Relaxed surfaces of LiMnAs (P4/nmm)

Miller indices refer to the conventional cell with roughly a = 4.2 Å, c = 6.1 Å. A slab's termination, or an adsorbate's site, needn't be the most stable one. Unless it was free, the lattice is the bulk crystal's, which may come from another functional.

A (001) slab (8 As, 8 Li and 8 Mn atoms), relaxed in r2SCAN+rVV10:
24
Lattice="4.1978 0 0 0 8.3956 0 0 0 26.4743" pbc="T T F"
Li 2.981 1.058 8.092
Li 2.983 5.256 8.092
As 0.882 3.156 8.68
As 0.883 7.355 8.68
Mn 0.882 1.058 10.182
Mn 2.981 3.156 10.182
Mn 0.882 5.255 10.182
Mn 2.982 7.354 10.182
As 2.981 1.057 11.637
As 2.981 5.255 11.637
Li 0.881 1.057 13.225
Li 2.981 3.156 13.225
Li 0.882 5.255 13.225
Li 2.981 7.354 13.225
As 0.881 3.156 14.813
As 0.881 7.354 14.813
Mn 0.877 1.057 16.268
Mn 2.98 3.156 16.268
Mn 0.884 5.255 16.268
Mn 2.98 7.354 16.268
As 2.976 1.057 17.77
As 2.984 5.255 17.77
Li 0.881 3.157 18.358
Li 0.886 7.355 18.358

A (001) slab (4 As, 4 Li and 4 Mn atoms, net moment 0.9 μB), relaxed in r2SCAN+rVV10 with the first 6 atoms held:
12
Lattice="4.1978 0 0 0 4.1978 0 0 0 24.8836" pbc="T T F"
Mn 3.148 1.049 10.189
Mn 1.049 3.148 10.189
As 3.148 3.148 11.646
Li 3.148 1.049 13.237
Li 1.049 3.148 13.237
As 1.049 1.049 14.828
Li 1.049 3.148 7.176
Li 3.148 1.049 7.257
As 1.049 1.049 8.71
Mn 3.148 1.049 16.261
Mn 1.049 3.148 16.257
As 3.148 3.148 17.508

A (103) slab (24 As, 24 Li and 24 Mn atoms), relaxed in r2SCAN+rVV10:
72
Lattice="4.1978 0 0 0 27.9836 0 0 0 25.1361" pbc="T T F"
As 3.288 12.908 7.14
As 3.288 26.893 7.143
Li 1.189 11.062 7.372
Li 1.19 25.048 7.375
Mn 3.288 1.325 7.735
Mn 3.288 15.324 7.734
Mn 1.189 13.667 8.404
Mn 1.189 27.653 8.406
As 1.19 2.224 8.731
As 1.189 16.221 8.731
As 3.289 9.353 8.953
As 3.289 23.341 8.958
Li 1.19 7.651 9.072
Li 1.19 21.641 9.079
Mn 3.288 11.876 9.427
Mn 3.288 25.864 9.431
Li 1.19 4.584 9.553
Li 1.189 18.579 9.558
Li 3.289 2.889 10.18
Li 3.288 16.884 10.182
Mn 1.19 10.048 10.321
Mn 1.19 24.037 10.326
As 3.289 5.617 10.706
As 1.189 12.522 10.71
As 3.288 19.609 10.712
As 1.189 26.511 10.713
Li 1.19 1.091 11.092
Li 1.189 15.085 11.092
Mn 3.289 8.148 11.194
Mn 3.288 22.14 11.2
Mn 1.19 6.227 12.106
Li 3.288 13.221 12.075
Mn 1.189 20.218 12.112
Li 3.288 27.212 12.077
As 1.19 8.736 12.512
As 1.189 22.728 12.517
As 3.289 1.828 12.567
As 3.288 15.82 12.567
Mn 3.289 4.337 12.969
Li 1.19 11.335 13.002
Mn 3.288 18.329 12.974
Li 1.189 25.328 13.006
Mn 1.19 2.417 13.883
Mn 1.189 16.408 13.884
Li 3.289 9.471 13.986
Li 3.288 23.464 13.99
As 1.19 4.948 14.369
As 3.289 12.035 14.369
As 1.189 18.939 14.374
As 3.288 26.028 14.37
Mn 3.288 0.518 14.758
Mn 3.289 14.509 14.758
Li 1.19 7.673 14.898
Li 1.189 21.665 14.902
Li 3.289 5.979 15.521
Li 3.288 19.97 15.528
Mn 1.19 12.682 15.65
Mn 1.189 26.676 15.651
Li 3.288 2.916 16.003
Li 3.289 16.906 16.004
As 1.189 1.215 16.125
As 1.19 15.204 16.125
As 3.289 8.336 16.348
As 3.288 22.33 16.35
Mn 3.289 10.89 16.674
Mn 3.288 24.884 16.675
Mn 1.19 9.234 17.346
Mn 1.189 23.228 17.348
Li 3.289 13.494 17.708
Li 3.288 27.489 17.707
As 1.19 11.649 17.938
As 1.189 25.644 17.938

A (101) slab (12 As, 12 Li and 12 Mn atoms), relaxed in r2SCAN+rVV10:
36
Lattice="4.1978 0 0 0 14.805 0 0 0 22.924" pbc="T T F"
Li 1.049 0.706 7.194
Li 1.049 8.109 7.194
Mn 3.148 4.428 7.434
Mn 3.148 11.831 7.434
As 1.049 5.631 7.932
As 1.049 13.034 7.932
As 3.148 2.006 8.019
As 3.148 9.409 8.019
Mn 1.049 3.22 8.86
Li 3.148 6.948 8.896
Mn 1.049 10.623 8.86
Li 3.148 14.351 8.896
Mn 3.148 2.05 10.594
Li 1.049 5.733 10.578
Mn 3.148 9.452 10.594
Li 1.049 13.136 10.578
As 1.049 3.241 11.418
As 1.049 10.643 11.418
As 3.148 7.064 11.506
As 3.148 14.467 11.506
Mn 1.049 0.853 12.33
Li 3.148 4.572 12.346
Mn 1.049 8.255 12.33
Li 3.148 11.974 12.346
Li 1.049 3.357 14.028
Li 1.049 10.759 14.028
Mn 3.148 7.085 14.064
Mn 3.148 14.487 14.064
As 1.049 0.896 14.905
As 1.049 8.299 14.905
As 3.148 4.674 14.992
As 3.148 12.076 14.992
Mn 1.049 5.877 15.49
Mn 1.049 13.279 15.49
Li 3.148 2.196 15.73
Li 3.148 9.599 15.73

A (102) slab (20 As, 20 Li and 20 Mn atoms), relaxed in r2SCAN+rVV10:
60
Lattice="4.1978 0 0 0 20.7521 0 0 0 25.3802" pbc="T T F"
As 3.226 10.279 7.214
As 3.222 20.656 7.215
Mn 3.223 2.372 7.423
Mn 3.226 12.749 7.419
Li 1.128 8.693 7.476
Li 1.123 19.071 7.471
As 1.124 3.361 8.309
As 1.126 13.738 8.303
Mn 1.124 0.833 8.396
Mn 1.127 11.209 8.392
Li 1.124 5.813 8.6
Li 1.126 16.188 8.6
As 3.223 6.971 9.546
As 3.225 17.346 9.546
Li 3.223 4.263 9.63
Mn 3.225 9.54 9.624
Li 3.225 14.639 9.627
Mn 3.223 19.915 9.625
Li 1.124 2.607 10.836
Mn 1.125 7.816 10.791
As 1.126 10.355 10.811
Li 1.126 12.984 10.832
Mn 1.125 18.191 10.792
As 1.124 20.73 10.813
Mn 3.224 6.111 12.007
Mn 3.224 16.487 12.007
Li 3.223 0.928 12.067
Li 3.225 11.306 12.065
As 3.223 3.559 12.159
As 3.225 13.935 12.157
As 1.125 6.961 13.196
As 1.125 17.338 13.196
Mn 1.125 4.409 13.347
Li 1.125 9.591 13.286
Mn 1.126 14.786 13.347
Li 1.125 19.968 13.288
As 3.224 0.166 14.542
Li 3.224 7.912 14.52
As 3.224 10.542 14.541
Li 3.224 18.288 14.52
Mn 3.223 2.705 14.562
Mn 3.224 13.081 14.562
Mn 1.125 0.981 15.73
Li 1.125 6.258 15.725
Mn 1.125 11.357 15.728
Li 1.125 16.636 15.726
As 1.125 3.55 15.807
As 1.125 13.926 15.808
Li 3.223 4.708 16.753
Li 3.224 15.086 16.752
As 3.223 7.159 17.047
Mn 3.224 9.687 16.958
As 3.224 17.537 17.048
Mn 3.224 20.065 16.96
Li 3.224 1.828 17.879
Mn 1.125 8.147 17.932
Li 3.223 12.203 17.875
Mn 1.125 18.526 17.933
As 1.125 0.243 18.14
As 1.125 10.616 18.138
